Relaxed structures from a DFT study of O on Si's site at the antiphase boundary on (110) in SiC (F-43m)

They can include metastable forms and reference structures, such as a clean host or a free molecule. Learned potentials proposed many of the starting structures, and made any amorphous part.

A guest at one site (C176OSi175), relaxed in r2SCAN:
352
Lattice="6.1609 -8.7129 0 6.1609 8.7129 0 0 0 34.0665" pbc="T T T"
Si 4.632 -6.326 0.671
Si 7.701 -6.332 0.664
C 6.17 -5.234 0.679
Si 1.54 -1.985 0.666
Si 4.628 -1.977 0.659
Si 10.775 -1.977 0.659
Si 7.701 -1.946 0.658
C 3.09 -0.908 0.662
C 6.156 -0.868 0.674
C 9.246 -0.868 0.674
Si 4.609 2.387 0.671
Si 7.701 2.388 0.668
C 3.071 3.479 0.679
C 6.155 3.471 0.677
C 9.247 3.471 0.677
C 6.152 7.805 0.662
C 1.54 1.127 2.007
Si 6.155 -8.534 2.218
Si 3.093 -4.152 2.22
Si 6.184 -4.113 2.198
Si 9.218 -4.113 2.198
C 4.627 -3.058 2.202
C 7.701 -3.018 2.188
Si 3.086 0.178 2.218
Si 6.154 0.221 2.224
Si 9.249 0.221 2.224
C 4.599 1.298 2.207
C 7.701 1.303 2.205
C 10.803 1.298 2.207
Si 6.148 4.561 2.22
C 7.701 5.638 2.207
C 4.614 5.655 2.202
Si 4.721 -6.339 3.741
O 7.701 -5.846 3.671
Si 1.54 -1.983 3.739
Si 4.626 -1.974 3.738
Si 10.777 -1.974 3.738
Si 7.701 -1.95 3.739
Si 4.52 2.374 3.741
Si 7.701 2.389 3.737
C 6.314 -5.158 3.778
C 3.083 -0.9 3.778
C 6.157 -0.873 3.775
C 9.246 -0.873 3.775
C 6.11 3.468 3.775
C 9.293 3.468 3.775
C 2.927 3.555 3.778
C 6.158 7.813 3.778
Si 6.157 -8.536 5.341
Si 3.093 -4.15 5.327
C 4.63 -3.066 5.252
C 7.701 -3.016 5.275
Si 3.084 0.177 5.341
Si 6.154 0.225 5.325
Si 9.249 0.225 5.325
C 4.597 1.293 5.256
C 7.701 1.302 5.252
C 10.806 1.293 5.256
Si 6.149 4.563 5.327
C 4.611 5.647 5.252
C 7.701 5.634 5.25
Si 6.188 -4.112 5.357
Si 9.214 -4.112 5.357
C 1.54 1.129 5.493
Si 4.632 -6.335 6.778
Si 7.701 -6.32 6.778
Si 1.54 -2.004 6.782
Si 4.64 -1.996 6.788
Si 7.701 -1.953 6.795
Si 10.762 -1.996 6.788
Si 4.609 2.378 6.778
Si 7.701 2.378 6.779
C 6.167 -5.232 6.921
C 3.094 -0.933 6.934
C 6.159 -0.872 6.913
C 9.244 -0.872 6.913
C 3.074 3.481 6.921
C 6.155 3.466 6.909
C 9.247 3.466 6.909
C 6.148 7.78 6.934
C 6.169 -4.558 8.411
C 3.081 -0.207 8.387
C 6.159 -0.191 8.4
C 9.244 -0.191 8.4
C 3.072 4.154 8.411
C 6.155 4.152 8.397
C 9.247 4.152 8.397
C 6.16 8.506 8.387
Si 4.63 -3.47 8.533
Si 7.701 -3.456 8.536
Si 1.54 0.884 8.527
Si 4.617 0.896 8.525
Si 7.701 0.9 8.528
Si 10.785 0.896 8.525
Si 4.611 5.242 8.533
Si 7.701 5.24 8.527
Si 6.165 -5.661 9.983
Si 3.079 -1.3 9.98
Si 6.16 -1.295 9.979
Si 9.242 -1.295 9.979
Si 3.076 3.052 9.983
Si 6.158 3.055 9.978
Si 9.245 3.055 9.978
C 7.701 6.33 10.049
Si 6.162 7.413 9.98
C 4.621 -2.379 10.051
C 7.701 -2.376 10.057
C 1.54 1.964 10.056
C 4.617 1.973 10.053
C 7.701 1.977 10.053
C 10.785 1.973 10.053
C 4.621 6.333 10.051
C 6.162 -4.56 11.531
C 3.081 -0.206 11.532
C 6.161 -0.202 11.531
C 9.242 -0.202 11.531
C 3.079 4.153 11.531
C 6.16 4.153 11.529
C 9.243 4.153 11.529
C 6.161 8.506 11.532
Si 4.621 -3.473 11.565
Si 7.701 -3.471 11.568
Si 1.54 0.878 11.57
Si 4.62 0.883 11.567
Si 7.701 0.885 11.566
Si 10.783 0.883 11.567
Si 4.62 5.24 11.565
Si 7.701 5.239 11.564
Si 6.162 -5.653 13.083
C 4.622 -2.385 13.099
C 7.701 -2.384 13.1
Si 3.081 -1.299 13.083
Si 6.161 -1.296 13.083
Si 9.241 -1.296 13.083
C 1.54 1.971 13.1
C 4.62 1.972 13.099
C 7.701 1.973 13.099
C 10.782 1.972 13.099
Si 3.08 3.06 13.083
Si 6.16 3.06 13.082
Si 9.242 3.06 13.082
C 4.62 6.328 13.099
C 7.701 6.327 13.098
Si 6.161 7.414 13.083
C 6.161 -4.562 14.626
Si 4.621 -3.473 14.633
Si 7.701 -3.472 14.634
C 3.081 -0.206 14.626
C 6.161 -0.205 14.626
C 9.242 -0.205 14.626
Si 1.54 0.883 14.634
Si 4.621 0.884 14.633
Si 7.701 0.884 14.633
Si 10.782 0.884 14.633
C 3.08 4.151 14.626
C 6.161 4.151 14.625
C 9.242 4.151 14.625
Si 4.62 5.24 14.633
Si 7.701 5.239 14.632
C 6.161 8.507 14.626
Si 6.161 -5.653 16.17
C 4.621 -2.385 16.169
C 7.701 -2.384 16.17
Si 3.081 -1.296 16.17
Si 6.161 -1.296 16.17
Si 9.241 -1.296 16.17
C 1.54 1.971 16.17
C 4.621 1.972 16.169
C 7.701 1.972 16.169
C 10.782 1.972 16.169
Si 3.08 3.06 16.17
Si 6.161 3.06 16.169
Si 9.242 3.06 16.169
C 4.621 6.328 16.169
C 7.701 6.328 16.169
Si 6.161 7.417 16.17
C 6.161 -4.562 17.713
Si 4.621 -3.473 17.706
Si 7.701 -3.473 17.706
C 3.081 -0.206 17.713
C 6.161 -0.206 17.713
C 9.241 -0.206 17.713
Si 1.54 0.883 17.706
Si 4.621 0.884 17.706
Si 7.701 0.884 17.706
Si 10.782 0.884 17.706
C 3.08 4.151 17.713
C 6.161 4.151 17.712
C 9.242 4.151 17.712
Si 4.621 5.24 17.706
Si 7.701 5.24 17.706
C 6.161 8.507 17.713
C 4.621 -2.385 19.239
C 7.701 -2.385 19.24
C 1.54 1.971 19.239
C 4.621 1.972 19.239
C 7.701 1.972 19.239
C 10.782 1.972 19.239
C 4.621 6.328 19.239
C 7.701 6.328 19.239
Si 6.161 -5.654 19.256
Si 3.081 -1.297 19.256
Si 6.161 -1.297 19.256
Si 9.241 -1.297 19.256
Si 3.08 3.059 19.256
Si 6.161 3.059 19.256
Si 9.242 3.059 19.256
Si 6.161 7.416 19.256
C 6.161 -4.561 20.808
Si 4.621 -3.474 20.772
Si 7.701 -3.474 20.773
C 3.081 -0.204 20.808
C 6.161 -0.204 20.808
C 9.241 -0.204 20.808
Si 1.54 0.882 20.772
Si 4.621 0.883 20.772
Si 7.701 0.883 20.772
Si 10.782 0.883 20.772
C 3.081 4.152 20.808
C 6.161 4.152 20.808
C 9.242 4.152 20.808
Si 4.621 5.239 20.772
Si 7.701 5.239 20.772
C 6.161 8.509 20.808
C 4.621 -2.382 22.285
C 7.701 -2.382 22.285
C 1.54 1.974 22.284
C 4.621 1.974 22.285
C 7.701 1.974 22.285
C 10.782 1.974 22.285
C 4.621 6.331 22.285
C 7.701 6.33 22.285
Si 6.161 -5.657 22.36
Si 3.081 -1.301 22.36
Si 6.161 -1.301 22.36
Si 9.241 -1.301 22.36
Si 3.08 3.056 22.36
Si 6.161 3.056 22.36
Si 9.242 3.056 22.36
Si 6.161 7.412 22.36
Si 4.621 -3.464 23.809
Si 7.701 -3.464 23.809
Si 1.54 0.893 23.809
Si 4.621 0.893 23.809
Si 7.701 0.893 23.809
Si 10.782 0.893 23.809
Si 4.621 5.249 23.809
Si 7.701 5.249 23.809
C 6.161 -4.557 23.939
C 3.081 -0.201 23.939
C 6.161 -0.201 23.939
C 9.242 -0.201 23.939
C 3.08 4.156 23.939
C 6.161 4.155 23.939
C 9.242 4.155 23.939
C 6.161 8.512 23.939
C 6.161 -5.245 25.424
C 3.081 -0.889 25.424
C 6.161 -0.888 25.425
C 9.242 -0.888 25.425
C 3.08 3.468 25.424
C 6.161 3.468 25.425
C 9.242 3.468 25.425
C 6.161 7.824 25.424
Si 4.621 -6.338 25.555
Si 7.701 -6.338 25.554
Si 1.54 -1.982 25.555
Si 4.621 -1.982 25.555
Si 7.701 -1.982 25.555
Si 10.782 -1.982 25.555
Si 4.62 2.375 25.555
Si 7.701 2.375 25.555
Si 6.161 -8.502 27.004
Si 3.081 -4.145 27.005
Si 6.161 -4.145 27.005
Si 9.241 -4.145 27.005
Si 3.08 0.211 27.004
Si 6.161 0.212 27.005
Si 9.242 0.212 27.005
Si 6.161 4.568 27.005
C 4.621 -3.064 27.079
C 7.701 -3.063 27.079
C 1.54 1.293 27.076
C 4.62 1.293 27.079
C 7.701 1.293 27.079
C 10.782 1.293 27.079
C 4.621 5.649 27.079
C 7.701 5.649 27.079
Si 4.622 -6.328 28.593
Si 7.701 -6.329 28.589
C 6.162 -5.241 28.556
Si 1.54 -1.973 28.592
Si 4.621 -1.972 28.592
Si 7.701 -1.97 28.592
Si 10.782 -1.972 28.592
C 3.081 -0.886 28.555
C 6.161 -0.884 28.557
C 9.242 -0.884 28.557
Si 4.62 2.385 28.593
Si 7.701 2.385 28.593
C 3.08 3.472 28.556
C 6.16 3.471 28.556
C 9.242 3.471 28.556
C 6.161 7.827 28.555
Si 6.162 -8.507 30.107
Si 3.082 -4.149 30.109
Si 6.162 -4.147 30.108
Si 9.24 -4.147 30.108
C 4.622 -3.061 30.124
C 7.701 -3.058 30.125
Si 3.08 0.206 30.107
Si 6.16 0.21 30.109
Si 9.242 0.21 30.109
C 1.54 1.293 30.117
C 4.619 1.296 30.126
C 7.701 1.296 30.125
C 10.783 1.296 30.126
Si 6.16 4.564 30.109
C 4.62 5.652 30.124
C 7.701 5.65 30.125
Si 7.701 -6.332 31.65
C 6.164 -5.239 31.65
C 3.077 3.474 31.65
Si 4.625 -6.328 31.66
Si 1.54 -1.976 31.66
Si 4.622 -1.974 31.658
Si 7.701 -1.967 31.658
Si 10.781 -1.974 31.658
C 3.081 -0.887 31.651
C 6.16 -0.879 31.653
C 9.243 -0.879 31.653
Si 4.617 2.384 31.66
Si 7.701 2.385 31.659
C 6.159 3.472 31.652
C 9.244 3.472 31.652
C 6.161 7.826 31.651
Si 6.164 -8.51 33.196
Si 3.084 -4.153 33.196
Si 6.167 -4.15 33.194
Si 9.235 -4.15 33.194
C 4.627 -3.067 33.192
C 7.701 -3.051 33.196
Si 3.077 0.202 33.196
Si 6.157 0.216 33.196
Si 9.245 0.216 33.196
C 1.54 1.294 33.178
C 4.614 1.299 33.199
C 7.701 1.3 33.197
C 10.788 1.299 33.199
Si 6.157 4.56 33.196
C 4.614 5.646 33.192
C 7.701 5.643 33.195

A guest at one site (C176OSi175), relaxed in r2SCAN:
352
Lattice="6.1609 -8.7129 0 6.1609 8.7129 0 0 0 34.0665" pbc="T T T"
Si 4.611 -6.319 0.621
Si 7.703 -6.311 0.661
C 6.152 -5.24 0.666
Si 4.6 -1.968 0.675
Si 7.67 -1.983 0.664
Si 10.728 -1.97 0.675
Si 1.49 -1.896 0.733
C 3.062 -0.865 0.69
C 6.141 -0.883 0.677
C 9.195 -0.896 0.66
Si 4.619 2.392 0.677
Si 7.693 2.387 0.67
C 3.088 3.496 0.667
C 6.159 3.484 0.682
C 9.23 3.481 0.672
C 6.023 7.943 0.69
O 11.988 0.208 1.88
C 10.802 1.188 2.07
Si 3.085 -4.152 2.217
Si 6.16 -4.16 2.217
Si 9.244 -4.15 2.228
C 4.622 -3.065 2.205
C 7.696 -3.07 2.203
Si 3.108 0.208 2.236
Si 6.172 0.203 2.223
Si 9.222 0.169 2.202
C 4.653 1.3 2.211
C 7.712 1.29 2.199
C 1.76 1.445 2.208
Si 6.163 4.571 2.229
C 4.62 5.659 2.209
C 7.7 5.663 2.218
Si 4.69 -6.411 3.692
Si 4.635 -1.982 3.742
Si 7.709 -1.987 3.74
Si 4.641 2.385 3.745
Si 7.721 2.37 3.734
C 9.287 3.42 3.739
Si 7.728 -6.326 3.76
C 6.179 -5.264 3.764
Si 1.574 -1.992 3.764
Si 10.787 -1.988 3.754
C 3.101 -0.893 3.783
C 6.174 -0.894 3.776
C 9.25 -0.899 3.769
C 3.108 3.482 3.793
C 6.184 3.469 3.777
C 6.185 7.656 4.022
C 7.719 1.282 5.25
C 10.809 1.265 5.24
Si 3.121 -4.19 5.322
Si 6.176 -4.166 5.325
Si 9.258 -4.155 5.347
C 4.642 -3.083 5.251
C 7.714 -3.079 5.254
Si 3.098 0.203 5.333
Si 6.177 0.202 5.329
Si 9.259 0.196 5.322
C 1.559 1.284 5.264
C 4.638 1.287 5.256
Si 6.183 4.554 5.337
C 4.634 5.628 5.278
C 7.745 5.606 5.273
Si 6.189 -8.52 5.367
Si 4.646 -6.364 6.77
Si 7.718 -6.353 6.79
Si 1.568 -2.004 6.787
Si 4.638 -1.998 6.777
Si 7.717 -1.995 6.778
Si 10.801 -1.994 6.79
Si 4.637 2.363 6.785
Si 7.719 2.357 6.779
C 6.178 -5.261 6.908
C 3.1 -0.901 6.911
C 6.177 -0.901 6.909
C 9.259 -0.901 6.907
C 9.267 3.437 6.91
C 3.095 3.453 6.923
C 6.18 3.452 6.915
C 6.185 7.806 6.953
C 6.177 -4.571 8.394
C 3.096 -0.214 8.399
C 6.176 -0.214 8.396
C 9.258 -0.214 8.395
C 3.095 4.143 8.404
C 6.177 4.144 8.398
C 9.261 4.136 8.393
C 6.181 8.495 8.425
Si 4.636 -3.478 8.525
Si 7.716 -3.475 8.527
Si 1.555 0.878 8.537
Si 4.635 0.88 8.529
Si 7.717 0.879 8.526
Si 10.802 0.875 8.529
Si 4.635 5.238 8.533
Si 7.721 5.233 8.53
Si 6.175 -5.668 9.977
C 4.634 -2.395 10.05
Si 3.094 -1.313 9.979
Si 6.174 -1.312 9.977
Si 9.256 -1.312 9.978
Si 3.094 3.046 9.983
Si 6.175 3.046 9.979
Si 9.256 3.043 9.977
Si 6.177 7.398 9.992
C 7.714 -2.393 10.052
C 1.555 1.965 10.057
C 4.634 1.964 10.053
C 7.715 1.963 10.05
C 10.796 1.963 10.05
C 4.635 6.319 10.058
C 7.717 6.316 10.056
C 6.172 -4.57 11.529
C 3.092 -0.214 11.53
C 6.172 -0.214 11.529
C 9.253 -0.213 11.529
C 3.092 4.144 11.533
C 6.173 4.142 11.531
C 9.253 4.141 11.529
C 6.173 8.499 11.538
Si 4.632 -3.484 11.565
Si 7.713 -3.483 11.566
Si 1.552 0.874 11.57
Si 4.632 0.874 11.566
Si 7.712 0.873 11.565
Si 10.794 0.873 11.566
Si 4.632 5.23 11.57
Si 7.714 5.228 11.568
Si 6.17 -5.661 13.082
C 4.63 -2.392 13.098
C 7.71 -2.392 13.098
Si 3.09 -1.305 13.083
Si 6.17 -1.304 13.082
Si 9.251 -1.304 13.082
C 1.55 1.965 13.101
C 4.63 1.964 13.099
C 7.71 1.964 13.098
C 10.791 1.964 13.098
Si 3.089 3.052 13.084
Si 6.17 3.052 13.083
Si 9.251 3.051 13.082
C 4.63 6.321 13.101
C 7.711 6.32 13.1
Si 6.17 7.408 13.087
C 6.168 -4.568 14.626
Si 4.627 -3.478 14.632
Si 7.708 -3.478 14.633
C 3.087 -0.211 14.626
C 6.167 -0.211 14.625
C 9.248 -0.211 14.626
Si 1.547 0.878 14.635
Si 4.627 0.878 14.633
Si 7.708 0.878 14.633
Si 10.789 0.878 14.633
C 3.087 4.145 14.627
C 6.168 4.145 14.627
C 9.248 4.145 14.626
Si 4.627 5.235 14.635
Si 7.708 5.234 14.634
C 6.168 8.502 14.629
Si 6.165 -5.656 16.17
C 4.625 -2.388 16.169
C 7.705 -2.388 16.17
Si 3.085 -1.3 16.17
Si 6.165 -1.299 16.17
Si 9.246 -1.299 16.17
C 1.545 1.969 16.171
C 4.625 1.968 16.17
C 7.705 1.968 16.169
C 10.786 1.968 16.17
Si 3.085 3.057 16.171
Si 6.165 3.057 16.17
Si 9.246 3.057 16.17
C 4.625 6.325 16.171
C 7.705 6.325 16.171
Si 6.165 7.413 16.172
C 6.163 -4.564 17.713
Si 4.622 -3.474 17.707
Si 7.703 -3.474 17.707
C 3.082 -0.207 17.714
C 6.163 -0.207 17.713
C 9.243 -0.207 17.713
Si 1.542 0.882 17.707
Si 4.622 0.882 17.707
Si 7.703 0.882 17.707
Si 10.783 0.882 17.707
C 3.082 4.149 17.714
C 6.163 4.149 17.714
C 9.243 4.149 17.713
Si 4.622 5.238 17.708
Si 7.703 5.238 17.707
C 6.163 8.506 17.715
C 4.62 -2.384 19.24
C 7.701 -2.384 19.24
C 1.54 1.972 19.241
C 4.62 1.972 19.241
C 7.7 1.972 19.24
C 10.781 1.972 19.24
C 4.62 6.328 19.241
C 7.7 6.328 19.241
Si 6.16 -5.653 19.257
Si 3.08 -1.297 19.257
Si 6.16 -1.297 19.257
Si 9.241 -1.297 19.257
Si 3.08 3.06 19.258
Si 6.16 3.06 19.258
Si 9.241 3.06 19.257
Si 6.16 7.416 19.258
C 6.158 -4.558 20.809
Si 4.618 -3.471 20.773
Si 7.698 -3.471 20.773
C 3.077 -0.202 20.809
C 6.158 -0.202 20.809
C 9.238 -0.202 20.809
Si 1.537 0.885 20.774
Si 4.618 0.885 20.774
Si 7.698 0.885 20.774
Si 10.778 0.885 20.773
C 3.077 4.155 20.809
C 6.158 4.155 20.81
C 9.238 4.155 20.809
Si 4.618 5.242 20.774
Si 7.698 5.242 20.774
C 6.158 8.511 20.809
C 4.615 -2.378 22.286
C 7.696 -2.378 22.286
C 1.535 1.978 22.286
C 4.615 1.978 22.287
C 7.696 1.979 22.286
C 10.776 1.979 22.285
C 4.615 6.335 22.287
C 7.695 6.335 22.287
Si 6.155 -5.653 22.36
Si 3.075 -1.296 22.361
Si 6.155 -1.296 22.361
Si 9.236 -1.296 22.361
Si 3.075 3.06 22.361
Si 6.155 3.06 22.362
Si 9.236 3.06 22.361
Si 6.155 7.417 22.361
Si 4.613 -3.457 23.811
Si 7.693 -3.457 23.81
Si 1.532 0.899 23.811
Si 4.613 0.899 23.812
Si 7.693 0.899 23.811
Si 10.774 0.899 23.81
Si 4.613 5.255 23.811
Si 7.693 5.256 23.812
C 6.153 -4.551 23.94
C 3.072 -0.194 23.942
C 6.153 -0.194 23.941
C 9.233 -0.194 23.94
C 3.072 4.162 23.941
C 6.153 4.162 23.942
C 9.233 4.163 23.941
C 6.153 8.519 23.941
C 6.15 -5.236 25.426
C 3.07 -0.88 25.429
C 6.15 -0.88 25.428
C 9.23 -0.88 25.427
C 3.07 3.476 25.427
C 6.15 3.477 25.429
C 9.23 3.478 25.428
C 6.15 7.833 25.427
Si 4.609 -6.329 25.554
Si 7.69 -6.33 25.556
Si 1.529 -1.973 25.559
Si 4.609 -1.973 25.557
Si 7.69 -1.973 25.556
Si 10.77 -1.973 25.557
Si 4.61 2.383 25.558
Si 7.69 2.383 25.557
Si 6.147 -8.49 27.005
Si 3.066 -4.133 27.007
Si 6.147 -4.134 27.005
Si 9.228 -4.135 27.006
Si 3.067 0.222 27.008
Si 6.148 0.222 27.008
Si 9.228 0.222 27.005
Si 6.148 4.579 27.009
C 4.607 -3.052 27.082
C 7.688 -3.053 27.08
C 1.527 1.304 27.081
C 4.608 1.304 27.084
C 7.688 1.304 27.083
C 10.767 1.305 27.078
C 4.607 5.66 27.082
C 7.687 5.662 27.086
Si 4.603 -6.314 28.588
Si 7.686 -6.316 28.593
C 6.145 -5.229 28.556
Si 1.523 -1.957 28.599
Si 4.605 -1.959 28.595
Si 7.686 -1.961 28.593
Si 10.766 -1.96 28.594
C 3.065 -0.872 28.562
C 6.146 -0.873 28.56
C 9.225 -0.873 28.557
Si 4.606 2.396 28.597
Si 7.685 2.397 28.596
C 3.066 3.483 28.558
C 6.146 3.485 28.563
C 9.224 3.487 28.56
C 6.144 7.842 28.558
Si 6.141 -8.486 30.106
Si 3.058 -4.128 30.111
Si 6.143 -4.135 30.106
Si 9.225 -4.136 30.109
C 7.684 -3.05 30.124
C 4.602 -3.047 30.128
Si 3.064 0.222 30.114
Si 6.144 0.22 30.113
Si 9.222 0.221 30.107
C 1.523 1.31 30.127
C 4.605 1.309 30.131
C 7.683 1.31 30.13
C 10.758 1.314 30.118
Si 6.144 4.579 30.116
C 4.603 5.666 30.128
C 7.68 5.672 30.136
Si 4.59 -6.301 31.643
C 6.139 -5.227 31.647
C 9.221 -0.874 31.649
Si 7.683 -6.313 31.659
Si 4.601 -1.96 31.663
Si 7.681 -1.965 31.658
Si 10.763 -1.957 31.66
Si 1.517 -1.948 31.672
C 3.062 -0.868 31.661
C 6.143 -0.873 31.655
Si 4.604 2.397 31.667
Si 7.679 2.4 31.664
C 3.064 3.486 31.653
C 6.143 3.492 31.663
C 9.209 3.505 31.659
C 6.139 7.85 31.652
Si 6.126 -8.46 33.171
Si 3.048 -4.115 33.211
Si 6.14 -4.143 33.192
Si 9.229 -4.135 33.195
C 7.679 -3.059 33.191
C 4.599 -3.048 33.201
Si 3.061 0.221 33.207
Si 6.142 0.213 33.202
Si 9.216 0.213 33.189
C 1.521 1.311 33.196
C 4.605 1.306 33.204
C 7.681 1.305 33.198
C 10.748 1.319 33.161
Si 6.142 4.584 33.211
C 4.605 5.671 33.197
C 7.655 5.711 33.235
